Relaxed structures from a DFT study of the gas-phase protolysis InF3 + HCOOH → In(HCOO)F2 + HF

They can include metastable forms and fragments. Learned potentials proposed many of the starting structures.

A free molecule (1 C, 2 F, 1 H, 1 In and 2 O atoms, singlet), relaxed in ωB97X-D3(BJ):
7
pbc="F F F"
In -1.048 0.32 0.31
F -1.32 1.039 2.078
F -2.507 0.13 -0.934
O 0.871 0.804 -0.588
C 1.253 -0.383 -0.374
H 2.27 -0.691 -0.67
O 0.481 -1.219 0.179

The reactants' complex (1 C, 3 F, 2 H, 1 In and 2 O atoms, singlet), relaxed in ωB97X-D3(BJ):
9
pbc="F F F"
In -1.52 -0.008 -0.308
F -0.52 1.698 0.103
F -2.641 -0.585 1.153
F -1.993 -0.165 -2.172
O 0.356 -1.068 -0.068
C 1.455 -0.566 0.221
H 2.336 -1.223 0.318
O 1.695 0.678 0.429
H 0.833 1.24 0.324
